Relaxed point defects in Zr3BiN (Cmcm)

Each is one defect in a periodic cell, named by the atoms that it adds and removes. Nearby atoms may have rearranged, and its site needn't be the most stable one. Unless it was free, the lattice is the bulk crystal's, which may come from another functional.

One N vacancy (Bi12N11Zr36), relaxed in r2SCAN:
59
Lattice="-10.7367 0 0 -5.3684 -6.0229 -8.8033 21.4735 0 17.6067" pbc="T T T"
Zr -5.368 -5.598 -6.735
Zr -12.515 -5.505 -6.596
Zr -8.958 -5.505 -6.596
Zr -10.737 -4.638 -3.973
Zr -7.142 -4.63 -4.002
Zr -3.595 -4.63 -4.002
Bi -8.956 -2.926 -2.236
Bi -5.368 -2.942 -2.235
Bi -1.781 -2.926 -2.236
Zr 0 -4.613 -0.468
Zr -7.163 -4.582 -0.434
Zr -3.573 -4.582 -0.434
N -7.097 0 0
N -3.64 0 0
Zr -8.783 -1.487 0.412
Zr -1.953 -1.487 0.412
Zr -5.368 -1.44 0.416
Bi 0 -2.998 2.136
Zr 5.368 -5.504 2.199
Zr -1.786 -5.447 2.196
Zr 1.786 -5.447 2.196
Bi -3.606 -3.101 2.211
Bi 3.606 -3.101 2.211
Zr -1.799 -1.451 3.989
Zr 1.799 -1.451 3.989
Zr 5.368 -1.444 4.017
N 0 -0.021 4.343
N 1.801 -6.004 4.398
N 8.936 -6.004 4.398
N -3.567 -0.019 4.405
N 3.567 -0.019 4.405
N 5.368 -6.002 4.46
Zr 0 -4.579 4.786
Zr 3.569 -4.572 4.814
Zr 7.167 -4.572 4.814
Bi 1.762 -2.922 6.592
Bi 8.974 -2.922 6.592
Zr 3.583 -0.576 6.607
Zr 7.154 -0.576 6.607
Zr 0 -0.519 6.605
Bi 5.368 -3.024 6.667
Zr 10.737 -4.583 8.387
Zr 7.322 -4.536 8.391
Zr 14.152 -4.536 8.391
N 3.566 0 8.803
N 7.171 0 8.803
N 10.737 0 8.803
Zr 8.942 -1.44 9.237
Zr 12.532 -1.44 9.237
Zr 5.368 -1.41 9.272
Bi 7.149 -3.097 11.039
Bi 10.737 -3.081 11.039
Bi 14.324 -3.097 11.039
Zr 8.963 -1.393 12.805
Zr 12.51 -1.393 12.805
Zr 16.105 -1.385 12.776
Zr 14.327 -0.518 15.399
Zr 17.884 -0.518 15.399
Zr 10.737 -0.425 15.538
